Relaxed structures: P63/mmc Os(10-10) on Pnma Nb2C(100)

7 cells of Os(10-10) on 5 of Nb2C(100), with [1-21-3] along [001]; the film is strained by −2.8% and −4.4% in the plane and +2.0% along its normal. The learned potential PET-MAD placed the film on the substrate, for up to three pairs of terminations. DFT then relaxed up to 6 Å on each side of the interface, with the rest of the substrate held and the rest of the film rigid, and the same atoms of each slab alone.

The interface (C30Nb60Os70), relaxed in r2SCAN+rVV10:
160
Lattice="0 4.9641 0 -15.4394 0 0 0 0 40.32" pbc="T T F"
Nb -13.121 3.663 6.542
Nb -10.033 3.663 6.542
Nb -6.945 3.663 6.542
Nb -3.857 3.663 6.542
Nb -0.769 3.663 6.542
C -14.663 2.401 7.117
C -11.575 2.401 7.117
C -8.487 2.401 7.117
C -5.4 2.401 7.117
C -2.312 2.401 7.117
Nb -13.119 1.126 7.983
Nb -10.031 1.126 7.983
Nb -6.944 1.126 7.983
Nb -3.856 1.126 7.983
Nb -0.768 1.126 7.983
Nb -14.665 3.662 9.081
Nb -11.577 3.662 9.081
Nb -8.489 3.662 9.081
Nb -5.401 3.662 9.081
Nb -2.313 3.662 9.081
C -13.123 4.945 9.905
C -10.035 4.945 9.905
C -6.947 4.945 9.905
C -3.859 4.945 9.905
C -0.771 4.945 9.905
Nb -14.668 1.238 10.735
Nb -11.58 1.238 10.735
Nb -8.492 1.238 10.735
Nb -5.404 1.238 10.735
Nb -2.316 1.238 10.735
Nb -13.123 3.741 11.753
Nb -10.036 3.741 11.753
Nb -6.948 3.741 11.753
Nb -3.86 3.741 11.753
Nb -0.772 3.741 11.753
C -14.667 0.051 12.611
C -11.579 0.051 12.611
C -8.492 0.051 12.611
C -5.404 0.051 12.611
C -2.316 0.051 12.611
Nb -13.123 1.32 13.477
Nb -10.036 1.32 13.477
Nb -6.948 1.32 13.477
Nb -3.86 1.32 13.477
Nb -0.772 1.32 13.477
Nb -14.667 3.802 14.498
Nb -11.579 3.802 14.498
Nb -8.492 3.802 14.498
Nb -5.404 3.802 14.498
Nb -2.316 3.802 14.498
C -13.123 2.533 15.364
C -10.036 2.533 15.364
C -6.948 2.533 15.364
C -3.86 2.533 15.364
C -0.772 2.533 15.364
Nb -14.667 1.258 16.221
Nb -11.579 1.258 16.221
Nb -8.492 1.258 16.221
Nb -5.404 1.258 16.221
Nb -2.316 1.258 16.221
Nb -13.14 3.689 17.229
Nb -10.028 3.702 17.242
Nb -6.961 3.705 17.228
Nb -3.855 3.705 17.214
Nb -0.767 3.692 17.269
C -14.693 2.436 18.126
C -11.575 2.421 18.084
C -5.399 2.444 18.077
C -2.308 2.439 18.106
C -8.512 2.467 18.123
Nb -13.156 1.133 18.889
Nb -6.976 1.162 18.867
Nb -3.843 1.164 18.914
Nb -10.022 1.147 18.97
Nb -0.776 1.12 18.985
Nb -11.523 3.713 19.91
Nb -5.369 3.735 19.918
Nb -2.398 3.697 20.006
Nb -14.717 3.44 20.145
Nb -8.485 3.578 20.137
C -13.09 4.824 20.65
C -6.931 4.896 20.721
C -10.048 4.837 21.006
C -0.859 4.751 20.967
C -3.856 4.963 20.986
Nb -5.443 1.318 21.318
Nb -11.585 1.351 21.402
Nb -2.208 1.403 21.597
Nb -14.608 0.763 21.745
Nb -8.386 1.056 21.771
Os -1.467 4.045 22.988
Os -10.387 4.664 23.257
Os -3.801 0.377 23.39
Os -8.147 3.29 23.374
Os -14.757 2.651 23.455
Os -12.618 1.122 23.609
Os -6.005 1.862 23.596
Os -1.547 1.532 24.203
Os -10.351 2.211 24.182
Os -3.727 2.913 24.201
Os -14.838 0.106 24.342
Os -12.568 3.614 24.322
Os -5.999 4.302 24.313
Os -8.21 0.768 24.353
Os -2.645 4.699 25.804
Os -11.475 0.433 25.878
Os -4.858 1.139 25.859
Os -13.706 1.863 25.91
Os -7.082 2.56 25.934
Os -0.464 3.275 25.882
Os -9.286 3.965 25.865
Os -2.667 2.214 26.628
Os -7.067 0.075 26.694
Os -0.468 0.786 26.697
Os -9.288 1.49 26.69
Os -11.487 2.921 26.672
Os -4.853 3.632 26.65
Os -13.687 4.348 26.683
Os -3.753 0.431 28.244
Os -12.583 1.144 28.278
Os -5.964 1.855 28.272
Os -14.799 2.567 28.266
Os -8.175 3.269 28.272
Os -1.563 3.976 28.267
Os -10.378 4.685 28.285
Os -14.791 0.079 29.113
Os -8.174 0.788 29.113
Os -1.557 1.497 29.113
Os -10.38 2.206 29.113
Os -3.763 2.916 29.113
Os -12.585 3.625 29.113
Os -5.968 4.334 29.113
Os -11.481 0.433 30.71
Os -4.864 1.142 30.71
Os -13.687 1.852 30.71
Os -7.07 2.561 30.71
Os -0.453 3.27 30.71
Os -9.276 3.979 30.71
Os -2.659 4.688 30.71
Os -7.069 0.077 31.531
Os -0.452 0.787 31.531
Os -9.274 1.496 31.531
Os -2.657 2.205 31.531
Os -11.48 2.914 31.531
Os -4.863 3.623 31.531
Os -13.685 4.332 31.531
Os -3.762 0.437 33.103
Os -12.585 1.146 33.103
Os -5.968 1.855 33.103
Os -14.791 2.564 33.103
Os -8.174 3.273 33.103
Os -1.557 3.982 33.103
Os -10.379 4.691 33.103
Os -14.787 0.079 33.84
Os -8.17 0.788 33.84
Os -1.554 1.497 33.84
Os -10.376 2.206 33.84
Os -3.759 2.915 33.84
Os -12.582 3.625 33.84
Os -5.965 4.334 33.84

The strained slab of P63/mmc Os(10-10) alone (Os70), relaxed in r2SCAN+rVV10:
70
Lattice="0 4.9641 0 -15.4394 0 0 0 0 24" pbc="T T F"
Os -3.798 0.44 6.81
Os -12.621 1.149 6.81
Os -6.004 1.858 6.81
Os -14.826 2.567 6.81
Os -8.209 3.276 6.81
Os -1.592 3.986 6.81
Os -10.415 4.695 6.81
Os -14.826 0.085 7.563
Os -8.209 0.794 7.563
Os -1.592 1.503 7.563
Os -10.415 2.213 7.563
Os -3.798 2.922 7.563
Os -12.62 3.631 7.563
Os -6.004 4.34 7.563
Os -11.518 0.44 9.161
Os -4.901 1.149 9.161
Os -13.723 1.858 9.161
Os -7.107 2.567 9.161
Os -0.49 3.276 9.161
Os -9.312 3.986 9.161
Os -2.695 4.695 9.161
Os -7.107 0.085 9.979
Os -0.49 0.794 9.979
Os -9.312 1.503 9.979
Os -2.695 2.213 9.979
Os -11.518 2.922 9.979
Os -4.901 3.631 9.979
Os -13.723 4.34 9.979
Os -3.798 0.44 11.574
Os -12.621 1.149 11.574
Os -6.004 1.858 11.574
Os -14.827 2.567 11.574
Os -8.21 3.277 11.574
Os -1.593 3.986 11.574
Os -10.415 4.695 11.574
Os -14.827 0.085 12.412
Os -8.21 0.795 12.412
Os -1.593 1.504 12.412
Os -10.415 2.213 12.412
Os -3.799 2.922 12.412
Os -12.621 3.631 12.412
Os -6.004 4.34 12.412
Os -11.517 0.44 14.008
Os -4.9 1.149 14.008
Os -13.723 1.858 14.008
Os -7.106 2.567 14.008
Os -0.489 3.276 14.008
Os -9.311 3.986 14.008
Os -2.695 4.695 14.008
Os -7.104 0.084 14.829
Os -0.487 0.793 14.829
Os -9.31 1.502 14.829
Os -2.693 2.212 14.829
Os -11.516 2.921 14.829
Os -4.899 3.63 14.829
Os -13.721 4.339 14.829
Os -3.798 0.443 16.401
Os -12.621 1.152 16.401
Os -6.004 1.861 16.401
Os -14.826 2.571 16.401
Os -8.209 3.28 16.401
Os -1.593 3.989 16.401
Os -10.415 4.698 16.401
Os -14.823 0.085 17.138
Os -8.206 0.794 17.138
Os -1.589 1.504 17.138
Os -10.412 2.213 17.138
Os -3.795 2.922 17.138
Os -12.617 3.631 17.138
Os -6.001 4.34 17.138

The interface (C30Nb60Os70), relaxed in r2SCAN+rVV10:
160
Lattice="0 4.9641 0 -15.4394 0 0 0 0 40.32" pbc="T T F"
Nb -14.664 3.639 6.52
Nb -11.577 3.639 6.52
Nb -8.489 3.639 6.52
Nb -5.401 3.639 6.52
Nb -2.313 3.639 6.52
C -13.123 4.913 7.103
C -10.035 4.913 7.103
C -6.947 4.913 7.103
C -3.859 4.913 7.103
C -0.771 4.913 7.103
Nb -14.667 1.185 7.976
Nb -11.58 1.185 7.976
Nb -8.492 1.185 7.976
Nb -5.404 1.185 7.976
Nb -2.316 1.185 7.976
Nb -13.123 3.706 9.064
Nb -10.035 3.706 9.064
Nb -6.947 3.706 9.064
Nb -3.86 3.706 9.064
Nb -0.772 3.706 9.064
C -14.668 0.061 9.861
C -11.581 0.061 9.861
C -8.493 0.061 9.861
C -5.405 0.061 9.861
C -2.317 0.061 9.861
Nb -13.124 1.32 10.72
Nb -10.036 1.32 10.72
Nb -6.948 1.32 10.72
Nb -3.86 1.32 10.72
Nb -0.772 1.32 10.72
Nb -14.667 3.802 11.743
Nb -11.579 3.802 11.743
Nb -8.492 3.802 11.743
Nb -5.404 3.802 11.743
Nb -2.316 3.802 11.743
C -13.123 2.533 12.609
C -10.036 2.533 12.609
C -6.948 2.533 12.609
C -3.86 2.533 12.609
C -0.772 2.533 12.609
Nb -14.667 1.258 13.466
Nb -11.579 1.258 13.466
Nb -8.492 1.258 13.466
Nb -5.404 1.258 13.466
Nb -2.316 1.258 13.466
Nb -13.123 3.706 14.473
Nb -10.036 3.706 14.473
Nb -6.948 3.706 14.473
Nb -3.86 3.706 14.473
Nb -0.772 3.706 14.473
C -14.667 2.431 15.331
C -11.579 2.431 15.331
C -8.492 2.431 15.331
C -5.404 2.431 15.331
C -2.316 2.431 15.331
Nb -13.123 1.162 16.197
Nb -10.036 1.162 16.197
Nb -6.948 1.162 16.197
Nb -3.86 1.162 16.197
Nb -0.772 1.162 16.197
Nb -11.565 3.629 17.245
Nb -14.693 3.654 17.217
Nb -8.507 3.654 17.227
Nb -5.409 3.674 17.195
Nb -2.328 3.603 17.273
C -13.124 4.936 18.057
C -10.048 4.888 18.115
C -3.847 4.92 18.088
C -0.798 4.854 18.128
C -6.957 4.957 18.064
Nb -14.714 1.246 18.889
Nb -8.538 1.276 18.875
Nb -5.379 1.314 18.864
Nb -11.562 1.236 18.962
Nb -2.308 1.185 18.993
Nb -13.112 3.838 19.892
Nb -6.926 3.858 19.893
Nb -3.947 3.827 19.982
Nb -10.037 3.741 20.101
Nb -0.774 3.653 20.075
C -14.623 0.037 20.694
C -8.476 0.068 20.736
C -5.406 0.129 20.863
C -11.606 0.01 20.99
C -2.406 4.92 20.952
Nb -6.974 1.398 21.345
Nb -13.146 1.457 21.398
Nb -3.816 1.545 21.583
Nb -0.728 0.965 21.77
Nb -9.931 1.223 21.776
Os -3 4.284 22.958
Os -11.918 4.938 23.33
Os -9.689 3.538 23.383
Os -5.328 0.628 23.48
Os -0.846 2.896 23.487
Os -14.148 1.392 23.635
Os -7.523 2.133 23.596
Os -3.072 1.778 24.202
Os -11.89 2.472 24.222
Os -5.248 3.164 24.257
Os -7.536 4.565 24.327
Os -0.934 0.357 24.365
Os -9.732 1.03 24.373
Os -14.107 3.879 24.354
Os -13.008 0.692 25.909
Os -6.394 1.397 25.891
Os -15.238 2.117 25.936
Os -1.997 3.533 25.904
Os -10.816 4.227 25.887
Os -4.178 4.958 25.858
Os -8.613 2.82 25.956
Os -8.602 0.336 26.724
Os -1.999 1.042 26.724
Os -10.819 1.751 26.712
Os -4.197 2.474 26.661
Os -13.018 3.18 26.7
Os -6.389 3.886 26.677
Os -15.22 4.602 26.713
Os -5.284 0.688 28.269
Os -14.115 1.402 28.306
Os -7.496 2.113 28.302
Os -0.891 2.823 28.293
Os -9.705 3.525 28.298
Os -3.093 4.233 28.3
Os -11.908 4.943 28.309
Os -0.883 0.336 29.142
Os -9.705 1.045 29.142
Os -3.088 1.754 29.142
Os -11.911 2.463 29.142
Os -5.294 3.173 29.142
Os -14.116 3.882 29.142
Os -7.499 4.591 29.142
Os -13.012 0.69 30.738
Os -6.395 1.4 30.738
Os -15.218 2.109 30.738
Os -8.601 2.818 30.738
Os -1.984 3.527 30.738
Os -10.807 4.236 30.738
Os -4.19 4.945 30.738
Os -8.6 0.335 31.559
Os -1.983 1.044 31.559
Os -10.805 1.753 31.559
Os -4.188 2.462 31.559
Os -13.011 3.171 31.559
Os -6.394 3.88 31.559
Os -15.216 4.59 31.559
Os -5.294 0.694 33.132
Os -14.116 1.403 33.132
Os -7.499 2.112 33.132
Os -0.882 2.821 33.132
Os -9.705 3.53 33.132
Os -3.088 4.239 33.132
Os -11.91 4.949 33.132
Os -0.879 0.336 33.868
Os -9.701 1.045 33.868
Os -3.085 1.754 33.868
Os -11.907 2.463 33.868
Os -5.29 3.172 33.868
Os -14.113 3.882 33.868
Os -7.496 4.591 33.868
